Relaxed surfaces of Ga5Mo16B16Al7 (Cmm2)

Miller indices refer to the conventional cell with roughly a = 6.2 Å, b = 6.3 Å, c = 25.4 Å. A slab's termination, or an adsorbate's site, needn't be the most stable one. Unless it was free, the lattice is the bulk crystal's, which may come from another functional.

A (001) slab (7 Al, 16 B, 5 Ga and 16 Mo atoms), relaxed in RPBE with the first 22 atoms held:
44
Lattice="4.4691 0 0 -0.1436 4.4668 0 0 0 38.8838" pbc="T T F"
Ga 2.235 0 5.97
Ga -0.072 2.233 5.97
Mo 0 0 7.659
Mo 2.163 2.233 7.659
B 2.235 0 8.417
B -0.072 2.233 8.417
B 3.316 1.117 9.386
B 1.009 3.35 9.386
Mo 1.082 1.117 10.102
Mo 3.244 3.35 10.102
Al 3.318 1.115 11.764
Al 1.008 3.352 11.764
Mo 1.083 1.119 13.426
Mo 3.242 3.348 13.426
B 3.317 1.116 14.136
B 1.009 3.351 14.136
B 2.235 0 15.108
B -0.072 2.233 15.108
Mo 0 0 15.889
Mo 2.163 2.233 15.914
Al 2.235 0 17.456
Al -0.072 2.233 17.456
Ga 0 0 18.901
Al 2.163 2.233 18.935
Mo 2.235 0 20.484
Mo -0.072 2.233 20.484
B 0 0 21.292
B 2.163 2.233 21.273
B 1.08 1.116 22.244
B 3.245 3.351 22.244
Mo 3.315 1.118 22.958
Mo 1.011 3.349 22.958
Al 1.081 1.116 24.62
Al 3.245 3.35 24.62
Mo 3.316 1.117 26.282
Mo 1.01 3.35 26.282
B 1.081 1.117 26.997
B 3.244 3.35 26.997
B 0 0 27.966
B 2.163 2.233 27.966
Mo 2.235 0 28.724
Mo -0.072 2.233 28.724
Ga 0 0 30.413
Ga 2.163 2.233 30.413

A (001) slab with CO added as an adsorbate (14 Al, 32 B, 1 C, 10 Ga, 32 Mo and 1 O atoms), relaxed in RPBE with the first 44 atoms held:
90
Lattice="4.3255 4.4668 0 -4.6127 4.4668 0 0 0 38.8838" pbc="T T F"
Ga -0.072 2.233 5.97
Ga -2.378 4.467 5.97
Ga 2.091 4.467 5.97
Ga -0.215 6.7 5.97
Mo 0 0 7.659
Mo -2.306 2.233 7.659
Mo 2.163 2.233 7.659
Mo -0.144 4.467 7.659
B -0.072 2.233 8.417
B -2.378 4.467 8.417
B 2.091 4.467 8.417
B -0.215 6.7 8.417
B -1.153 1.117 9.386
B -3.46 3.35 9.386
B 1.009 3.35 9.386
B -1.297 5.583 9.386
Mo 1.082 1.117 10.102
Mo -1.225 3.35 10.102
Mo 3.244 3.35 10.102
Mo 0.938 5.584 10.102
Al -1.151 1.115 11.764
Al -3.461 3.352 11.764
Al 1.008 3.352 11.764
Al -1.295 5.582 11.764
Mo 1.083 1.119 13.426
Mo -1.227 3.348 13.426
Mo 3.242 3.348 13.426
Mo 0.94 5.585 13.426
B -1.152 1.116 14.136
B -3.46 3.351 14.136
B 1.009 3.351 14.136
B -1.296 5.583 14.136
B -0.072 2.233 15.108
B -2.378 4.467 15.108
B 2.091 4.467 15.108
B -0.215 6.7 15.108
Mo 0 0 15.889
Mo -2.306 2.233 15.914
Mo 2.163 2.233 15.914
Mo -0.144 4.467 15.889
Al -0.072 2.233 17.456
Al -2.378 4.467 17.456
Al 2.091 4.467 17.456
Al -0.215 6.7 17.456
Ga -0.001 0.001 18.903
Al -2.308 2.235 18.937
Al 2.162 2.235 18.938
Ga -0.145 4.468 18.903
Mo -0.073 2.235 20.485
Mo -2.38 4.469 20.485
Mo 2.09 4.469 20.485
Mo -0.217 6.703 20.485
B -0.001 0.002 21.297
B -2.308 2.236 21.277
B 2.161 2.236 21.278
B -0.145 4.469 21.296
B 1.079 1.118 22.246
B -1.225 3.353 22.246
B 3.244 3.354 22.247
B 0.936 5.585 22.247
Mo -1.156 1.121 22.963
Mo -3.459 3.351 22.962
Mo 1.009 3.352 22.963
Mo -1.299 5.587 22.962
Al 1.08 1.119 24.62
Al -1.226 3.354 24.622
Al 3.243 3.353 24.621
Al 0.936 5.587 24.622
Mo 1.011 3.354 26.279
Mo -1.298 5.59 26.281
Mo 3.17 5.584 26.279
Mo 0.862 7.82 26.28
B 1.08 1.12 26.983
B -1.226 3.353 26.989
B 3.243 3.354 27.005
B 0.936 5.588 27
B -0.001 0.003 27.956
B 2.162 2.237 27.956
B -0.141 4.475 27.965
B 2.014 6.7 27.964
Mo -0.082 2.246 28.717
Mo -2.369 4.46 28.721
Mo 2.085 4.476 28.741
Mo -0.211 6.699 28.744
Ga 0.014 0.024 30.338
Ga 2.142 2.221 30.336
Ga -2.263 2.276 30.556
Ga -0.182 4.425 30.552
C -1.252 3.382 32.239
O -1.309 3.441 33.412

A (001) slab (14 Al, 32 B, 10 Ga and 32 Mo atoms), relaxed in RPBE with the first 44 atoms held:
88
Lattice="4.3255 4.4668 0 -4.6127 4.4668 0 0 0 38.8838" pbc="T T F"
Ga -0.072 2.233 5.97
Ga -2.378 4.467 5.97
Ga 2.091 4.467 5.97
Ga -0.215 6.7 5.97
Mo 0 0 7.659
Mo -2.306 2.233 7.659
Mo 2.163 2.233 7.659
Mo -0.144 4.467 7.659
B -0.072 2.233 8.417
B -2.378 4.467 8.417
B 2.091 4.467 8.417
B -0.215 6.7 8.417
B -1.153 1.117 9.386
B -3.46 3.35 9.386
B 1.009 3.35 9.386
B -1.297 5.583 9.386
Mo 1.082 1.117 10.102
Mo -1.225 3.35 10.102
Mo 3.244 3.35 10.102
Mo 0.938 5.584 10.102
Al -1.151 1.115 11.764
Al -3.461 3.352 11.764
Al 1.008 3.352 11.764
Al -1.295 5.582 11.764
Mo 1.083 1.119 13.426
Mo -1.227 3.348 13.426
Mo 3.242 3.348 13.426
Mo 0.94 5.585 13.426
B -1.152 1.116 14.136
B -3.46 3.351 14.136
B 1.009 3.351 14.136
B -1.296 5.583 14.136
B -0.072 2.233 15.108
B -2.378 4.467 15.108
B 2.091 4.467 15.108
B -0.215 6.7 15.108
Mo 0 0 15.889
Mo -2.306 2.233 15.914
Mo 2.163 2.233 15.914
Mo -0.144 4.467 15.889
Al -0.072 2.233 17.456
Al -2.378 4.467 17.456
Al 2.091 4.467 17.456
Al -0.215 6.7 17.456
Ga 0.001 0.001 18.9
Al -2.306 2.234 18.934
Al 2.163 2.234 18.934
Ga -0.143 4.468 18.9
Mo -0.071 2.235 20.481
Mo -2.377 4.468 20.481
Mo 2.092 4.468 20.481
Mo -0.214 6.702 20.481
B 0.001 0.002 21.292
B -2.305 2.235 21.273
B 2.164 2.235 21.273
B -0.142 4.468 21.292
B 1.082 1.117 22.242
B -1.223 3.353 22.242
B 3.247 3.353 22.242
B 0.938 5.584 22.242
Mo -1.153 1.12 22.958
Mo -3.457 3.351 22.958
Mo 1.012 3.351 22.958
Mo -1.297 5.586 22.958
Al 1.083 1.119 24.617
Al -1.223 3.353 24.617
Al 3.246 3.353 24.617
Al 0.94 5.586 24.617
Mo -1.15 1.12 26.275
Mo -3.457 3.354 26.274
Mo 1.012 3.353 26.275
Mo -1.294 5.587 26.274
B 1.084 1.12 26.993
B -1.222 3.353 26.991
B 3.247 3.353 26.992
B 0.941 5.587 26.99
B 0.003 0.003 27.957
B -2.303 2.237 27.957
B 2.166 2.237 27.957
B -0.141 4.47 27.957
Mo -0.069 2.237 28.721
Mo -2.375 4.47 28.72
Mo 2.093 4.47 28.719
Mo -0.212 6.703 28.719
Ga 0.003 0.003 30.396
Ga -2.304 2.236 30.396
Ga 2.166 2.237 30.395
Ga -0.14 4.471 30.397
